Relaxed surfaces of HfY2N3 (P-3m1)

Miller indices refer to the conventional cell with roughly a = 3.4 Å, c = 8.3 Å. A slab's termination, or an adsorbate's site, needn't be the most stable one. Unless it was free, the lattice is the bulk crystal's, which may come from another functional.

A (10-12) slab (5 Hf, 15 N and 10 Y atoms), relaxed in r2SCAN:
30
Lattice="3.3461 0 0 0 10.1263 0 0 0 24.993" pbc="T T F"
Y 1.673 1.72 7.729
N 0 3.439 7.728
Y 1.673 5.139 7.777
N 0 9.957 7.767
N 0 6.923 7.894
Hf 1.673 8.459 7.973
N 1.673 1.754 10.037
N 1.673 8.375 10.038
Y 0 3.467 10.137
N 1.673 5.252 10.147
Y 0 0.081 10.157
Hf 0 6.765 10.186
N 0 6.71 12.416
N 0 0.088 12.496
Y 1.673 1.811 12.505
Hf 1.673 5.151 12.496
Y 1.673 8.491 12.488
N 0 3.592 12.577
Y 0 0.094 14.836
Hf 0 3.537 14.807
N 1.673 5.05 14.846
Y 0 6.835 14.856
N 1.673 1.927 14.955
N 1.673 8.548 14.956
Hf 1.673 1.843 17.02
N 0 3.379 17.099
N 0 0.344 17.226
Y 1.673 5.163 17.216
N 0 6.863 17.265
Y 1.673 8.581 17.264

A (10-13) slab (6 Hf, 18 N and 12 Y atoms), relaxed in r2SCAN with the first 14 atoms held:
36
Lattice="3.3461 0 0 1.673 12.022 0 0 0 26.8732" pbc="T T F"
Y 1.673 10.273 11.217
N 1.673 0.004 11.653
Hf 3.346 1.545 11.868
N 1.673 3.086 12.083
Y 3.346 4.838 12.519
N 1.673 6.508 12.869
Y 3.346 8.178 13.219
N 1.673 9.93 13.655
Hf 3.346 11.471 13.869
N 3.346 0.99 14.084
Y 1.673 2.743 14.52
N 3.346 4.413 14.87
Y 1.673 6.083 15.22
N 3.346 7.835 15.656
N 1.673 4.405 7.893
Hf 3.346 5.634 8.067
N 1.673 7.315 8.228
Y 3.346 9.018 8.494
N 1.673 10.745 8.885
Y 1.673 0.335 9.211
N 3.346 2.04 9.711
Hf 1.673 3.559 9.771
N 3.346 5.167 10.118
Y 1.673 6.965 10.563
N 3.346 8.621 10.804
Hf 1.673 9.43 15.816
N 3.346 10.916 16.132
Y 3.346 0.662 16.518
N 1.673 2.312 17.035
Y 3.346 4.084 17.315
N 1.673 5.862 17.555
Hf 3.346 7.353 17.673
N 1.673 8.825 18.037
Y 3.346 10.471 18.456
N 3.346 0.121 18.868
Y 1.673 1.63 19.25
